Relaxed structures: Al0.6875Ga0.3125As/In0.5Ga0.5P on GaAs(001)

Each layer is strained to the substrate's lattice, and an alloy is one quasirandom cell.

A superlattice of the two layers (Al18As24Ga18In12P24), relaxed in r2SCAN:
96
Lattice="7.9917 0 0 0 7.9917 0 0 0 34.0123" pbc="T T T"
Al 4.015 4.011 0.742
Al 7.972 4.011 0.704
Ga 4.014 7.975 0.717
Al 7.973 7.975 0.694
As 1.989 4.016 2.116
As 1.99 7.97 2.11
As 6.002 7.99 2.148
As 6.004 3.997 2.156
Al 1.996 1.999 3.515
Al 5.996 1.998 3.558
Al 1.996 5.992 3.552
Al 5.997 5.993 3.561
As 0.011 1.995 4.96
As 3.986 1.994 4.955
As 0.003 5.997 4.972
As 3.995 5.998 4.967
Al 0.005 0.001 6.382
Al 3.992 0.001 6.384
Al 0.006 3.994 6.377
Ga 3.994 3.994 6.381
As 1.997 0.002 7.795
As 5.996 0.001 7.789
As 1.997 3.992 7.801
As 5.998 3.994 7.794
Al 1.997 1.992 9.212
Ga 5.995 1.994 9.213
Ga 1.998 5.996 9.212
Ga 5.995 5.997 9.212
As 0.004 1.998 10.632
As 3.994 1.992 10.621
As 0.002 5.994 10.638
As 3.995 5.997 10.627
Ga 3.996 0.002 12.05
Al 0.002 3.991 12.05
Al 3.996 3.99 12.024
Al 0.002 0.004 12.05
As 5.977 3.994 13.441
As 1.997 0.009 13.483
As 5.997 0.002 13.471
As 2.017 3.984 13.453
Al 2.018 2.011 14.91
Al 5.978 2.012 14.875
Al 2.016 5.98 14.868
Al 5.977 5.981 14.864
As 7.99 5.917 16.228
As 4.018 1.99 16.341
As 7.975 2.079 16.266
As 3.999 5.998 16.302
Ga 4.008 4.012 17.737
Ga 7.971 4.017 17.741
Ga 4.014 7.97 17.762
In 7.971 7.976 17.798
P 1.997 3.999 19.011
P 2.117 0.003 19.142
P 5.985 4.078 19.09
P 5.872 7.898 19.22
In 2.044 2.045 20.61
In 5.954 2.033 20.607
Ga 5.948 5.947 20.566
In 2.033 5.954 20.608
P 7.869 5.988 21.939
P 0.003 1.992 22.073
P 4.112 5.883 22.066
P 4.001 2.111 22.2
Ga 4.041 4.039 23.547
In 7.954 4.033 23.538
In 7.944 7.944 23.541
In 4.033 7.954 23.543
P 2.107 4.106 24.903
P 5.888 4.002 25.021
P 1.994 7.88 25.022
P 5.988 0.006 25.141
In 2.034 2.035 26.375
Ga 5.952 2.041 26.394
Ga 2.038 5.953 26.366
Ga 5.96 5.962 26.379
P 0.002 5.881 27.624
P 7.883 2.118 27.737
P 4.001 5.988 27.746
P 4.102 2 27.859
Ga 4.027 4.032 29.12
Ga 7.951 4.041 29.099
Ga 4.038 7.951 29.12
In 7.958 7.958 29.072
P 2.091 0 30.433
P 1.989 4.004 30.359
P 5.992 4.114 30.487
P 5.91 7.878 30.56
In 2.017 2.021 31.924
In 5.977 2.017 31.927
In 2.012 5.977 31.934
Ga 5.972 5.978 31.964
P 4.083 5.975 33.406
P 7.897 5.991 33.371
P 0.001 2 33.451
P 3.997 2.013 33.485
